Relaxed crystal structures

Sr5LaAlHf3Ge2O18 (C2), relaxed in r2SCAN:
{"group": "I2", "cell": {"a": 16.693, "b": 7.933, "c": 5.562, "beta": 90}, "sites": [["Al", "2a", 0, 0.001, 0], ["Hf", "2a", 0, 0.5036, 0], ["O", "2a", 0, 0.2434, 0], ["O", "2a", 0, 0.7606, 0], ["La", "2b", 0, 0.2411, 0.5], ["Sr", "2b", 0, 0.7556, 0.5], ["Ge", "4c", 0.3333, -0.0002, 0.0015], ["Hf", "4c", 0.3326, 0.4985, -0.0025], ["O", "4c", 0.3349, 0.2392, -0.0003], ["O", "4c", 0.3352, 0.7598, 0.0007], ["Sr", "4c", 0.3349, 0.2532, 0.4996], ["Sr", "4c", 0.3351, 0.7471, 0.4988], ["O", "4c", 0.0703, 0.0084, 0.2748], ["O", "4c", 0.9105, 0.0043, 0.2158], ["O", "4c", 0.4033, -0.0017, 0.2704], ["O", "4c", 0.2441, -0.0009, 0.2091], ["O", "4c", 0.2652, 0.0002, 0.7309], ["O", "4c", 0.4255, -0.0065, 0.7981]]}

Sr5LaAlHf3Ge2O18 (Cm), relaxed in r2SCAN:
{"group": "Im", "cell": {"a": 5.595, "b": 16.727, "c": 7.872, "beta": 89.9}, "sites": [["Al", "2a", -0.0001, 0, 0.0007], ["Hf", "2a", -0.0008, 0, 0.5046], ["O", "2a", 0.0539, 0, 0.2434], ["O", "2a", 0.9581, 0, 0.7608], ["La", "2a", 0.4961, 0, 0.2422], ["Sr", "2a", 0.4975, 0, 0.7546], ["Ge", "4b", 0.0006, 0.3333, -0.0003], ["Hf", "4b", 0.0007, 0.3329, 0.4982], ["O", "4b", 0.0448, 0.3351, 0.2384], ["O", "4b", 0.9574, 0.3347, 0.7601], ["Sr", "4b", 0.5051, 0.334, 0.2537], ["Sr", "4b", 0.4991, 0.3355, 0.7467], ["O", "4b", 0.2425, 0.081, 0.9837], ["O", "4b", 0.7525, 0.079, 0.0295], ["O", "4b", 0.2436, 0.2555, 0.9777], ["O", "4b", 0.7659, 0.253, 0.0212], ["O", "4b", 0.2317, 0.416, 0.9706], ["O", "4b", 0.7597, 0.4132, 0.0202]]}

Sr3VO4(AsO4) (R3), relaxed in r2SCAN:
{"group": "R3", "cell": {"a": 5.604, "c": 20.085}, "sites": [["Sr", "3a", 0, 0, 0], ["Sr", "3a", 0, 0, 0.2012], ["Sr", "3a", 0, 0, 0.7963], ["V", "3a", 0, 0, 0.4055], ["As", "3a", 0, 0, 0.593], ["O", "3a", 0, 0, 0.3214], ["O", "3a", 0, 0, 0.6765], ["O", "9b", -0.1934, 0.1375, 0.4342], ["O", "9b", 0.1867, -0.142, 0.5652]]}

BaSr5V2O8(AsO4)2 (P-1), relaxed in r2SCAN:
{"group": "P-1", "cell": {"a": 5.643, "b": 7.489, "c": 9.759, "alpha": 102.56, "beta": 90.03, "gamma": 67.88}, "sites": [["Ba", "1a", 0, 0, 0], ["Sr", "1f", 0.5, 0, 0.5], ["Sr", "2i", 0.6933, 0.6126, 0.1045], ["Sr", "2i", 0.1978, 0.6057, 0.5988], ["As", "2i", 0.3867, 0.2266, 0.2055], ["V", "2i", 0.8902, 0.2198, 0.7023], ["O", "2i", 0.5106, 0.977, 0.1595], ["O", "2i", 0.0156, 0.9694, 0.6672], ["O", "2i", 0.5662, 0.3156, 0.1222], ["O", "2i", 0.0812, 0.3155, 0.1604], ["O", "2i", 0.3872, 0.3025, 0.3822], ["O", "2i", 0.0796, 0.2995, 0.6139], ["O", "2i", 0.5852, 0.3006, 0.6488], ["O", "2i", 0.8784, 0.313, 0.8801]]}

Sr5LaAlHf3Ge2O18 (P3), relaxed in r2SCAN:
{"group": "P3", "cell": {"a": 5.587, "c": 13.629}, "sites": [["Al", "1a", 0, 0, -0.0005], ["Ge", "1c", "2/3", "1/3", 0.3338], ["Ge", "1b", "1/3", "2/3", 0.6668], ["Hf", "1a", 0, 0, 0.5002], ["Hf", "1c", "2/3", "1/3", 0.8338], ["Hf", "1b", "1/3", "2/3", 0.1666], ["La", "1c", "2/3", "1/3", 0.0787], ["Sr", "1a", 0, 0, 0.2491], ["Sr", "1a", 0, 0, 0.7526], ["Sr", "1c", "2/3", "1/3", 0.5842], ["Sr", "1b", "1/3", "2/3", 0.9153], ["Sr", "1b", "1/3", "2/3", 0.4187], ["O", "3d", 0.2116, 0.3206, 0.082], ["O", "3d", 0.799, 0.6734, 0.9228], ["O", "3d", 0.8597, 0.6527, 0.4128], ["O", "3d", 0.4724, 0.0184, 0.2516], ["O", "3d", 0.5253, 0.9855, 0.7461], ["O", "3d", 0.1427, 0.3478, 0.5858]]}

Sr5LaAlHf3Ge2O18 (P21/m), relaxed in r2SCAN:
{"group": "P2_1/m", "cell": {"a": 5.594, "b": 5.574, "c": 23.624, "beta": 89.89}, "sites": [["La", "2e", 0.7507, 0.25, -0.0002], ["Sr", "2e", 0.7543, 0.25, 0.1675], ["Sr", "2e", 0.7498, 0.25, 0.3334], ["Sr", "2e", 0.751, 0.25, 0.5002], ["Sr", "2e", 0.7483, 0.25, 0.6663], ["Sr", "2e", 0.7549, 0.25, 0.8331], ["Al", "2e", 0.2476, 0.25, 0.0835], ["Hf", "2e", 0.2526, 0.25, 0.2489], ["Ge", "2e", 0.25, 0.25, 0.4163], ["Hf", "2e", 0.2496, 0.25, 0.5832], ["Ge", "2e", 0.2506, 0.25, 0.7496], ["Hf", "2e", 0.2477, 0.25, 0.9154], ["O", "2e", 0.1903, 0.25, 0.0024], ["O", "2e", 0.2959, 0.25, 0.1627], ["O", "2e", 0.2139, 0.25, 0.3366], ["O", "2e", 0.2851, 0.25, 0.4964], ["O", "2e", 0.2115, 0.25, 0.6701], ["O", "2e", 0.2945, 0.25, 0.8298], ["O", "4f", 0.4895, 0.4918, 0.0703], ["O", "4f", 0.0087, 0.4912, 0.089], ["O", "4f", 0.4898, 0.4902, 0.4106], ["O", "4f", 0.0107, 0.4902, 0.4227], ["O", "4f", 0.4886, 0.4899, 0.7432], ["O", "4f", 0.0107, 0.4898, 0.7572]]}
